Relaxed point defects in Ti4GaN2 (Cmcm)

Each is one defect in a periodic cell, named by the atoms that it adds and removes. Nearby atoms may have rearranged, and its site needn't be the most stable one. Unless it was free, the lattice is the bulk crystal's, which may come from another functional.

Ir in place of one Ga atom (Ga9IrN20Ti40), relaxed in r2SCAN:
70
Lattice="-7.7852 -5.168 0 7.7852 -5.168 0 0 0 10.7417" pbc="T T T"
N 0 -6.539 0.637
N -1.554 -1.388 0.647
N 1.554 -1.388 0.647
N -3.118 -6.553 0.652
N 3.118 -6.553 0.652
Ti -1.519 -7.858 1.113
Ti 1.519 -7.858 1.113
Ti -3.116 -2.669 1.111
Ti 0 -2.691 1.093
Ti 3.116 -2.669 1.111
Ir 0 -9.198 2.685
Ti -3.111 -6.073 2.685
Ti 3.111 -6.073 2.685
Ti -6.294 -6.047 2.685
Ti 0 -6.043 2.685
Ti 6.294 -6.047 2.685
Ga -4.699 -4.047 2.685
Ga -1.569 -4.036 2.685
Ga 1.569 -4.036 2.685
Ga 4.699 -4.047 2.685
Ti -1.519 -7.858 4.257
Ti 1.519 -7.858 4.257
Ti -3.116 -2.669 4.259
Ti 0 -2.691 4.278
Ti 3.116 -2.669 4.259
N -3.118 -6.553 4.719
N 3.118 -6.553 4.719
N 0 -6.539 4.734
N -1.554 -1.388 4.724
N 1.554 -1.388 4.724
Ti -4.68 -5.167 5.381
Ti -1.561 -5.166 5.375
Ti 1.561 -5.166 5.375
Ti 4.68 -5.167 5.381
Ti 0 -0.004 5.401
N -1.555 -8.941 6.019
N 1.555 -8.941 6.019
N -3.117 -3.782 6.016
N 0 -3.798 6.028
N 3.117 -3.782 6.016
Ti -3.116 -7.659 6.475
Ti 0 -7.651 6.495
Ti 3.116 -7.659 6.475
Ti -1.554 -2.509 6.484
Ti 1.554 -2.509 6.484
Ga -4.68 -6.292 8.056
Ga -1.574 -6.293 8.056
Ga 1.574 -6.293 8.056
Ga 4.68 -6.292 8.056
Ti -6.232 -4.261 8.056
Ti -3.126 -4.269 8.056
Ti 0 -4.289 8.056
Ti 3.126 -4.269 8.056
Ti 6.232 -4.261 8.056
Ga 0 -1.121 8.056
Ti -3.116 -7.659 9.638
Ti 0 -7.651 9.617
Ti 3.116 -7.659 9.638
Ti -1.554 -2.509 9.628
Ti 1.554 -2.509 9.628
N -1.555 -8.941 10.093
N 1.555 -8.941 10.093
N -3.117 -3.782 10.096
N 0 -3.798 10.084
N 3.117 -3.782 10.096
Ti -4.68 -5.167 10.731
Ti -1.561 -5.166 10.737
Ti 1.561 -5.166 10.737
Ti 4.68 -5.167 10.731
Ti 0 -0.004 10.711
